Relaxed structures: Cmcm YGe3(001) on P63/mmc AuSn(10-10)

3 cells of YGe3(001) on 5 of AuSn(10-10), with [1-10] along [2-423]; the film is strained by −0.1% and −4.0% in the plane and +1.7% along its normal. The learned potential PET-MAD placed the film on the substrate, for up to three pairs of terminations. DFT then relaxed up to 6 Å on each side of the interface, with the rest of the substrate held and the rest of the film rigid, and the same atoms of each slab alone.

The interface (40 Au, 54 Ge, 40 Sn and 18 Y atoms), relaxed in r2SCAN+rVV10:
152
Lattice="-8.6686 5.5855 0 -4.3343 -11.171 0 0 0 38.4" pbc="T T F"
Sn -4.315 -9.776 6.504
Sn -8.649 -4.191 6.504
Sn -4.315 -4.191 6.504
Sn -8.649 1.395 6.504
Sn -4.315 1.395 6.504
Au -6.482 -8.371 7.647
Au -10.816 -2.785 7.647
Au -6.482 -2.785 7.647
Au -2.148 -2.785 7.647
Au -6.482 2.8 7.647
Au -10.818 -5.596 7.654
Au -6.484 -5.596 7.654
Au -10.818 -0.011 7.654
Au -6.484 -0.01 7.654
Au -2.15 -0.01 7.654
Sn -8.65 -6.983 8.761
Sn -4.316 -6.983 8.761
Sn -8.65 -1.397 8.761
Sn -4.316 -1.397 8.761
Sn -8.65 4.188 8.761
Sn -10.835 -4.188 10.143
Sn -6.501 -4.188 10.143
Sn -2.167 -4.188 10.143
Sn -6.501 1.397 10.143
Sn -2.167 1.397 10.143
Au -4.334 -8.378 11.302
Au -8.669 -5.586 11.302
Au -4.334 -5.586 11.302
Au -8.669 -2.793 11.302
Au -4.334 -2.793 11.302
Au -8.669 0 11.302
Au -4.334 0 11.302
Au 0 0 11.302
Au -8.669 2.793 11.302
Au -4.334 2.793 11.302
Sn -6.501 -6.982 12.553
Sn -10.836 -1.396 12.553
Sn -6.501 -1.396 12.553
Sn -2.167 -1.396 12.553
Sn -6.501 4.189 12.553
Sn -4.334 -9.775 13.804
Sn -8.669 -4.189 13.804
Sn -4.334 -4.189 13.804
Sn -8.669 1.396 13.804
Sn -4.334 1.396 13.804
Au -10.833 -5.594 15
Au -2.198 -5.549 15.01
Au -10.853 -2.813 15.036
Au -6.437 -2.783 15.049
Au -2.135 -2.758 15.024
Au -2.17 0.02 14.988
Au -6.48 2.801 15.018
Au -6.546 -8.361 15.093
Au -6.51 -5.57 15.051
Au -6.489 0.017 15.062
Sn -8.694 -1.414 16.088
Sn -4.312 -7.053 16.179
Sn -8.707 -6.849 16.337
Sn -4.295 -1.4 16.3
Sn -8.632 4.154 16.316
Sn -10.778 -4.314 17.528
Sn -2.115 1.335 17.535
Sn -6.513 1.533 17.546
Sn -6.431 -4.099 17.585
Sn -2.194 -3.873 17.554
Au -4.15 -5.503 18.401
Au -8.873 0.079 18.397
Au -8.733 -2.86 18.554
Au -8.662 -8.32 18.674
Au -12.958 -5.479 18.661
Au -4.336 0.015 18.685
Au -8.577 2.782 19.026
Sn -6.047 -7.219 19.206
Au -8.221 -5.47 19.393
Au -4.537 -2.887 19.405
Sn -6.759 -1.204 19.549
Sn -11.051 -1.655 19.626
Sn -10.739 -6.86 19.957
Sn -2.095 -1.416 19.979
Au -4.489 -9.113 20.613
Y -6.258 -4.283 21.548
Y -7.775 -8.046 21.721
Ge -4.795 -6.83 21.747
Ge -3.341 -3.426 21.71
Ge -8.405 2.799 21.726
Y -4.758 -0.56 21.797
Ge -1.954 0.565 21.771
Ge -11.245 -4.526 21.909
Ge -9.82 -0.804 21.88
Ge -8.95 -5.343 21.993
Ge -6.082 2.042 22.025
Ge -7.534 -1.638 22.142
Ge -9.217 1.117 23.54
Ge -7.785 4.814 23.463
Ge -9.823 -7.215 23.743
Ge -6.279 -6.481 23.737
Ge -4.794 -2.742 23.712
Ge -10.608 -2.547 23.658
Y -4.66 -9.226 23.831
Y -3.248 -5.502 23.802
Ge -8.344 -3.513 23.774
Y -1.79 -1.781 23.751
Ge -6.92 0.232 23.795
Ge -3.327 0.974 23.812
Ge -9.077 -5.396 25.723
Ge -7.61 -1.636 25.73
Y -7.78 -8.025 25.782
Ge -4.795 -7.055 25.776
Ge -11.322 -4.467 25.846
Y -6.327 -4.31 25.759
Ge -3.348 -3.327 25.753
Ge -9.895 -0.794 25.824
Y -4.877 -0.587 25.788
Ge -1.872 0.371 25.794
Ge -6.178 2.077 25.773
Ge -8.442 2.981 25.823
Ge -10.668 -2.587 27.553
Ge -9.223 1.137 27.553
Ge -7.778 4.861 27.553
Ge -9.852 -7.197 27.689
Ge -8.407 -3.473 27.689
Ge -6.962 0.251 27.689
Y -4.713 -9.243 27.789
Ge -6.25 -6.49 27.75
Y -3.268 -5.519 27.789
Ge -4.805 -2.766 27.75
Y -1.823 -1.796 27.789
Ge -3.36 0.958 27.75
Ge -9.116 -5.372 29.636
Ge -7.672 -1.648 29.636
Ge -6.227 2.076 29.636
Y -7.821 -8.024 29.795
Ge -4.891 -7.027 29.772
Y -6.376 -4.3 29.795
Ge -3.446 -3.303 29.772
Y -4.932 -0.577 29.795
Ge -2.001 0.421 29.772
Ge -11.358 -4.435 29.937
Ge -9.913 -0.711 29.937
Ge -8.468 3.013 29.937
Ge -10.035 -7.147 31.413
Ge -8.59 -3.423 31.413
Ge -7.146 0.3 31.413
Ge -10.788 -2.524 31.693
Ge -9.343 1.2 31.693
Ge -7.898 4.923 31.693
Y -4.844 -9.193 31.778
Y -3.399 -5.469 31.778
Y -1.954 -1.746 31.778
Ge -6.144 -6.544 31.868
Ge -4.699 -2.82 31.868
Ge -3.254 0.904 31.868

The strained slab of Cmcm YGe3(001) alone (54 Ge and 18 Y atoms), relaxed in r2SCAN+rVV10:
72
Lattice="-8.6686 5.5855 0 -4.3343 -11.171 0 0 0 24" pbc="T T F"
Ge -4.91 -6.988 6.941
Ge -3.465 -3.264 6.941
Ge -2.021 0.459 6.941
Y -7.629 -8.076 6.969
Y -6.184 -4.352 6.969
Y -4.739 -0.628 6.969
Ge -8.926 -5.41 7.127
Ge -7.481 -1.686 7.128
Ge -6.037 2.038 7.129
Ge -11.167 -4.502 7.246
Ge -9.722 -0.779 7.246
Ge -8.278 2.945 7.246
Ge -9.798 -7.204 8.871
Ge -8.353 -3.481 8.871
Ge -10.629 -2.559 8.945
Ge -6.909 0.242 8.871
Ge -9.184 1.164 8.946
Ge -7.739 4.888 8.946
Y -4.676 -9.232 8.964
Ge -6.203 -6.501 9
Y -3.231 -5.509 8.963
Ge -4.759 -2.777 9
Y -1.786 -1.785 8.963
Ge -3.314 0.946 9
Y -7.772 -8.029 10.989
Ge -4.766 -7.056 11.008
Ge -11.319 -4.476 11.045
Y -6.327 -4.305 10.989
Ge -3.321 -3.332 11.008
Ge -9.874 -0.752 11.045
Y -4.883 -0.581 10.989
Ge -1.876 0.392 11.008
Ge -8.43 2.971 11.045
Ge -9.055 -5.364 11.079
Ge -7.61 -1.64 11.079
Ge -6.166 2.083 11.08
Ge -10.666 -2.578 12.777
Ge -9.221 1.146 12.777
Ge -7.776 4.869 12.777
Ge -9.85 -7.188 12.912
Ge -8.405 -3.464 12.912
Ge -6.96 0.259 12.912
Y -4.711 -9.234 13.012
Ge -6.248 -6.481 12.973
Y -3.266 -5.511 13.012
Ge -4.803 -2.757 12.973
Y -1.822 -1.787 13.012
Ge -3.358 0.966 12.973
Ge -9.115 -5.363 14.859
Ge -7.67 -1.64 14.859
Ge -6.225 2.084 14.859
Y -7.819 -8.015 15.018
Ge -4.889 -7.018 14.996
Y -6.375 -4.292 15.018
Ge -3.444 -3.294 14.996
Y -4.93 -0.568 15.018
Ge -1.999 0.429 14.996
Ge -11.356 -4.426 15.161
Ge -9.911 -0.702 15.161
Ge -8.466 3.021 15.161
Ge -10.033 -7.138 16.636
Ge -8.588 -3.415 16.636
Ge -7.144 0.309 16.636
Ge -10.786 -2.515 16.916
Ge -9.341 1.208 16.916
Ge -7.896 4.932 16.916
Y -4.842 -9.184 17.002
Y -3.397 -5.461 17.002
Y -1.953 -1.737 17.002
Ge -6.142 -6.535 17.091
Ge -4.697 -2.811 17.091
Ge -3.253 0.912 17.091
